Relaxed crystal structures

Zn4MnSe5 (Cm), relaxed in r2SCAN:
{"group": "Cm", "cell": {"a": 13.385, "b": 4.019, "c": 9.894, "beta": 119.38}, "sites": [["Zn", "2a", 0, 0, 0], ["Zn", "2a", 0.1995, 0, 0.7963], ["Zn", "2a", 0.4029, 0, 0.6065], ["Zn", "2a", 0.6042, 0, 0.403], ["Mn", "2a", 0.8018, 0, 0.2011], ["Se", "2a", 0.0067, 0, 0.2526], ["Se", "2a", 0.1966, 0, 0.0425], ["Se", "2a", 0.4001, 0, 0.8526], ["Se", "2a", 0.6001, 0, 0.6487], ["Se", "2a", 0.8039, 0, 0.4584]]}

KMnFeSe3 (C2221), relaxed in r2SCAN:
{"group": "C222_1", "cell": {"a": 9.644, "b": 11.779, "c": 5.729}, "sites": [["Fe", "4a", 0.8485, 0, 0], ["Mn", "4a", 0.1551, 0, 0], ["Se", "4b", 0, 0.1192, 0.25], ["Se", "8c", 0.714, 0.8835, 0.2378], ["K", "4b", 0, 0.6651, 0.25]]}

LaMnAsSe (Pmmn), relaxed in r2SCAN:
{"group": "Pmmn", "origin": 2, "cell": {"a": 4.379, "b": 4.096, "c": 11.273}, "sites": [["Mn", "2b", 0.25, 0.75, -0.0091], ["As", "2a", 0.25, 0.25, 0.125], ["La", "2b", 0.25, 0.75, 0.3311], ["Se", "2b", 0.25, 0.75, 0.606]]}

LaMnAsSe (P4/nmm), relaxed in r2SCAN:
{"group": "P4/nmm", "origin": 2, "cell": {"a": 4.285, "c": 12.104}, "sites": [["Mn", "2a", 0.75, 0.25, 0], ["As", "2c", 0.25, 0.25, 0.1119], ["La", "2c", 0.25, 0.25, 0.3506], ["Se", "2c", 0.25, 0.25, 0.6131]]}

TlMnFeSe3 (C2221), relaxed in r2SCAN:
{"group": "C222_1", "cell": {"a": 9.632, "b": 11.608, "c": 5.738}, "sites": [["Fe", "4a", 0.8498, 0, 0], ["Mn", "4a", 0.1543, 0, 0], ["Se", "4b", 0, 0.1209, 0.25], ["Se", "8c", 0.7097, 0.8852, 0.2376], ["Tl", "4b", 0, 0.6326, 0.25]]}

LuMnAsSe (Pmmn), relaxed in r2SCAN:
{"group": "Pmmn", "origin": 2, "cell": {"a": 4.157, "b": 3.853, "c": 10.927}, "sites": [["Mn", "2b", 0.25, 0.75, -0.009], ["As", "2a", 0.25, 0.25, 0.1382], ["Lu", "2b", 0.25, 0.75, 0.3353], ["Se", "2b", 0.25, 0.75, 0.6]]}

RbMnFeSe3 (C2221), relaxed in r2SCAN:
{"group": "C222_1", "cell": {"a": 9.831, "b": 11.931, "c": 5.771}, "sites": [["Fe", "4a", 0.851, 0, 0], ["Mn", "4a", 0.1522, 0, 0], ["Se", "4b", 0, 0.1176, 0.25], ["Se", "8c", 0.719, 0.8858, 0.238], ["Rb", "4b", 0, 0.6673, 0.25]]}
